Relaxed structures from a DFT study of Co(C2H4) adsorbed on Co(0001)

They can include metastable forms and reference structures, such as a clean host or a free molecule. Learned potentials proposed many of the starting structures, and made any amorphous part.

A slab (C2Co65H4, net moment 105.3 μB), relaxed in rev-vdW-DF2 with the first 32 atoms held:
71
Lattice="9.913 0 0 -4.9565 8.5849 0 0 0 22.5" pbc="T T F"
Co 0 1.431 6
Co 2.478 1.431 6
Co 4.957 1.431 6
Co 7.435 1.431 6
Co -1.239 3.577 6
Co 1.239 3.577 6
Co 3.717 3.577 6
Co 6.196 3.577 6
Co -2.478 5.723 6
Co 0 5.723 6
Co 2.478 5.723 6
Co 4.957 5.723 6
Co -3.717 7.87 6
Co -1.239 7.87 6
Co 1.239 7.87 6
Co 3.717 7.87 6
Co 1.239 0.715 8.001
Co 3.717 0.715 8.001
Co 6.196 0.715 8.001
Co 8.674 0.715 8.001
Co 0 2.862 8.001
Co 2.478 2.862 8.001
Co 4.957 2.862 8.001
Co 7.435 2.862 8.001
Co -1.239 5.008 8.001
Co 1.239 5.008 8.001
Co 3.717 5.008 8.001
Co 6.196 5.008 8.001
Co -2.478 7.154 8.001
Co 0 7.154 8.001
Co 2.478 7.154 8.001
Co 4.957 7.154 8.001
Co 0.007 1.427 10.035
Co 2.49 1.424 10.035
Co 4.961 1.438 10.041
Co 7.441 1.421 10.026
Co -1.228 3.577 10.026
Co 1.252 3.567 10.011
Co 6.196 3.577 10.05
Co -2.482 5.715 10.041
Co 0.004 5.732 10.029
Co -3.706 7.863 10.035
Co -1.23 7.864 10.049
Co 1.234 7.862 10.029
Co 3.732 7.864 10.011
Co 3.725 3.585 10.071
Co 2.493 5.715 10.051
Co 4.953 5.713 10.071
Co 1.245 0.712 11.973
Co 3.725 0.707 11.98
Co 6.199 0.716 11.97
Co 8.682 0.722 11.971
Co 2.453 2.833 11.965
Co 7.47 2.841 11.951
Co -0.001 2.851 11.971
Co 4.962 2.856 12.022
Co -1.238 5.005 11.97
Co 1.182 4.965 11.974
Co 6.203 5.006 12.022
Co 0.017 7.144 12.02
Co -2.467 7.152 11.98
Co 2.486 7.225 11.974
Co 4.969 7.191 11.965
Co 3.754 4.987 12.139
C 4.995 4.271 13.674
Co 2.243 5.86 13.702
H 5.076 3.18 13.948
H 5.98 4.746 13.948
C 3.854 4.93 14.389
H 3.266 4.21 14.991
H 4.183 5.8 14.989

A slab (C2Co65H4, net moment 105.2 μB), relaxed in rev-vdW-DF2 with the first 32 atoms held:
71
Lattice="9.913 0 0 -4.9565 8.5849 0 0 0 22.5" pbc="T T F"
Co 0 1.431 6
Co 2.478 1.431 6
Co 4.957 1.431 6
Co 7.435 1.431 6
Co -1.239 3.577 6
Co 1.239 3.577 6
Co 3.717 3.577 6
Co 6.196 3.577 6
Co -2.478 5.723 6
Co 0 5.723 6
Co 2.478 5.723 6
Co 4.957 5.723 6
Co -3.717 7.87 6
Co -1.239 7.87 6
Co 1.239 7.87 6
Co 3.717 7.87 6
Co 1.239 0.715 8.001
Co 3.717 0.715 8.001
Co 6.196 0.715 8.001
Co 8.674 0.715 8.001
Co 0 2.862 8.001
Co 2.478 2.862 8.001
Co 4.957 2.862 8.001
Co 7.435 2.862 8.001
Co -1.239 5.008 8.001
Co 1.239 5.008 8.001
Co 3.717 5.008 8.001
Co 6.196 5.008 8.001
Co -2.478 7.154 8.001
Co 0 7.154 8.001
Co 2.478 7.154 8.001
Co 4.957 7.154 8.001
Co 2.49 1.437 10.03
Co 4.966 1.427 10.039
Co 7.446 1.432 10.037
Co -1.242 3.574 10.024
Co 1.258 3.572 10.03
Co 6.2 3.572 10.048
Co -2.471 5.72 10.039
Co 0.009 5.718 10.037
Co 2.487 5.721 10.04
Co 4.962 5.717 10.048
Co -3.713 7.857 10.025
Co -1.232 7.867 10.037
Co 1.25 7.867 10.036
Co 3.732 7.866 10.037
Co 0.004 1.425 10.059
Co 3.725 3.572 10.051
Co 1.296 0.679 11.985
Co 3.728 0.711 11.98
Co 6.201 0.711 11.977
Co 8.655 0.698 12.029
Co 0.002 2.924 11.982
Co 2.466 2.85 12.014
Co 4.958 2.854 11.987
Co 7.444 2.856 11.993
Co -1.237 5.014 11.978
Co 1.246 5.011 11.98
Co 3.716 5.004 11.987
Co 6.2 5.005 11.984
Co -2.467 7.145 11.979
Co 0.008 7.153 11.976
Co 2.483 7.152 11.976
Co 4.961 7.157 11.993
Co 0.139 1.518 13.737
H 8.001 1.454 15.345
C 8.97 0.949 15.388
H 3.974 8.442 15.4
C 0.213 1.635 15.763
H 0.179 2.698 16.019
H 1.112 1.096 16.075

A slab (C2Co65H4, net moment 105.1 μB), relaxed in rev-vdW-DF2 with the first 32 atoms held:
71
Lattice="9.913 0 0 -4.9565 8.5849 0 0 0 22.5" pbc="T T F"
Co 0 1.431 6
Co 2.478 1.431 6
Co 4.957 1.431 6
Co 7.435 1.431 6
Co -1.239 3.577 6
Co 1.239 3.577 6
Co 3.717 3.577 6
Co 6.196 3.577 6
Co -2.478 5.723 6
Co 0 5.723 6
Co 2.478 5.723 6
Co 4.957 5.723 6
Co -3.717 7.87 6
Co -1.239 7.87 6
Co 1.239 7.87 6
Co 3.717 7.87 6
Co 1.239 0.715 8.001
Co 3.717 0.715 8.001
Co 6.196 0.715 8.001
Co 8.674 0.715 8.001
Co 0 2.862 8.001
Co 2.478 2.862 8.001
Co 4.957 2.862 8.001
Co 7.435 2.862 8.001
Co -1.239 5.008 8.001
Co 1.239 5.008 8.001
Co 3.717 5.008 8.001
Co 6.196 5.008 8.001
Co -2.478 7.154 8.001
Co 0 7.154 8.001
Co 2.478 7.154 8.001
Co 4.957 7.154 8.001
Co 0.006 1.434 10.037
Co 2.489 1.437 10.04
Co -1.247 3.569 10.04
Co 1.248 3.585 10.044
Co 3.727 3.571 10.032
Co 6.206 3.571 10.042
Co -2.473 5.724 10.027
Co 0.01 5.71 10.025
Co 2.476 5.714 10.028
Co 4.958 5.723 10.032
Co -3.714 7.87 10.033
Co -1.248 7.881 9.994
Co 3.73 7.888 10.02
Co 4.985 1.413 10.07
Co 7.431 1.42 10.073
Co 1.241 7.879 10.054
Co -0.099 7.122 11.943
Co 1.252 0.715 11.969
Co 3.714 0.708 11.973
Co 8.713 0.721 12.015
Co 0.035 2.892 11.955
Co 2.483 2.869 11.984
Co 4.936 2.864 11.965
Co 7.424 2.868 12.022
Co -1.244 5 11.972
Co 1.233 5.036 12.036
Co 3.724 4.998 11.98
Co 6.193 5.01 11.967
Co -2.495 7.147 11.968
Co 2.553 7.107 11.961
Co 4.972 7.148 11.97
Co 6.212 0.702 12.189
C 7.519 1.499 13.683
Co 1.197 7.356 13.697
H 8.544 1.093 13.92
H 7.5 2.584 13.98
C 6.447 0.682 14.288
H 5.607 1.224 14.738
H 1.906 8.515 15.033

A slab (C2Co65H4, net moment 105.3 μB), relaxed in rev-vdW-DF2 with the first 32 atoms held:
71
Lattice="9.913 0 0 -4.9565 8.5849 0 0 0 22.5" pbc="T T F"
Co 0 1.431 6
Co 2.478 1.431 6
Co 4.957 1.431 6
Co 7.435 1.431 6
Co -1.239 3.577 6
Co 1.239 3.577 6
Co 3.717 3.577 6
Co 6.196 3.577 6
Co -2.478 5.723 6
Co 0 5.723 6
Co 2.478 5.723 6
Co 4.957 5.723 6
Co -3.717 7.87 6
Co -1.239 7.87 6
Co 1.239 7.87 6
Co 3.717 7.87 6
Co 1.239 0.715 8.001
Co 3.717 0.715 8.001
Co 6.196 0.715 8.001
Co 8.674 0.715 8.001
Co 0 2.862 8.001
Co 2.478 2.862 8.001
Co 4.957 2.862 8.001
Co 7.435 2.862 8.001
Co -1.239 5.008 8.001
Co 1.239 5.008 8.001
Co 3.717 5.008 8.001
Co 6.196 5.008 8.001
Co -2.478 7.154 8.001
Co 0 7.154 8.001
Co 2.478 7.154 8.001
Co 4.957 7.154 8.001
Co 0.007 1.425 10.04
Co 2.488 1.425 10.041
Co 4.968 1.42 10.042
Co 7.439 1.419 10.042
Co -1.218 3.581 10.008
Co 1.247 3.573 10.041
Co 3.713 3.581 10.008
Co 6.203 3.571 10.047
Co -2.474 5.713 10.05
Co 0.008 5.723 10.042
Co 2.486 5.723 10.042
Co 4.968 5.714 10.049
Co -3.709 7.861 10.042
Co -1.234 7.864 10.043
Co 1.248 7.867 10.034
Co 3.728 7.864 10.043
Co 1.245 0.709 11.979
Co 3.724 0.709 11.993
Co 6.199 0.719 12.037
Co 8.677 0.71 11.993
Co 0.015 2.856 11.977
Co 2.475 2.856 11.977
Co 4.906 2.872 11.978
Co 7.497 2.875 11.975
Co -1.23 5.006 11.982
Co 1.245 5.009 11.981
Co 3.719 5.005 11.982
Co 6.201 4.98 12.025
Co -2.474 7.142 11.983
Co 4.964 7.142 11.984
Co 0.007 7.158 11.981
Co 2.483 7.158 11.982
Co 6.21 2.436 13.771
H 5.307 0.717 15.491
H 7.154 0.702 15.455
C 6.235 1.293 15.462
C 6.253 2.653 15.783
H 7.189 3.161 16.032
H 5.336 3.177 16.068

A slab (C2Co65H4, net moment 105.2 μB), relaxed in rev-vdW-DF2 with the first 32 atoms held:
71
Lattice="9.913 0 0 -4.9565 8.5849 0 0 0 22.5" pbc="T T F"
Co 0 1.431 6
Co 2.478 1.431 6
Co 4.957 1.431 6
Co 7.435 1.431 6
Co -1.239 3.577 6
Co 1.239 3.577 6
Co 3.717 3.577 6
Co 6.196 3.577 6
Co -2.478 5.723 6
Co 0 5.723 6
Co 2.478 5.723 6
Co 4.957 5.723 6
Co -3.717 7.87 6
Co -1.239 7.87 6
Co 1.239 7.87 6
Co 3.717 7.87 6
Co 1.239 0.715 8.001
Co 3.717 0.715 8.001
Co 6.196 0.715 8.001
Co 8.674 0.715 8.001
Co 0 2.862 8.001
Co 2.478 2.862 8.001
Co 4.957 2.862 8.001
Co 7.435 2.862 8.001
Co -1.239 5.008 8.001
Co 1.239 5.008 8.001
Co 3.717 5.008 8.001
Co 6.196 5.008 8.001
Co -2.478 7.154 8.001
Co 0 7.154 8.001
Co 2.478 7.154 8.001
Co 4.957 7.154 8.001
Co 0.001 1.417 10.03
Co 2.484 1.426 10.037
Co 4.966 1.426 10.037
Co 7.449 1.418 10.03
Co 1.253 3.58 10.025
Co 3.725 3.572 10.039
Co 6.197 3.581 10.025
Co -2.473 5.713 10.037
Co 0.011 5.713 10.037
Co 2.487 5.721 10.048
Co 4.963 5.722 10.048
Co -3.708 7.863 10.04
Co -1.231 7.861 10.036
Co 1.246 7.864 10.04
Co -1.231 3.576 10.059
Co 3.725 7.866 10.051
Co 1.249 0.708 11.98
Co 3.723 0.709 11.976
Co 6.197 0.708 11.981
Co 8.678 0.731 12.015
Co 0.061 2.83 11.983
Co 7.384 2.83 11.984
Co 2.493 2.856 11.978
Co 4.953 2.857 11.978
Co -1.232 5.033 12.03
Co 1.24 5.002 11.992
Co 3.723 5.005 11.984
Co 6.206 5.002 11.993
Co -2.471 7.151 11.977
Co 0.005 7.151 11.975
Co 2.482 7.157 11.987
Co 4.964 7.157 11.988
Co -1.231 3.412 13.737
C -1.215 4.634 15.388
H -2.134 5.225 15.376
H -0.286 5.208 15.369
C -1.226 3.29 15.764
H -0.302 2.776 16.044
H 7.757 2.792 16.053
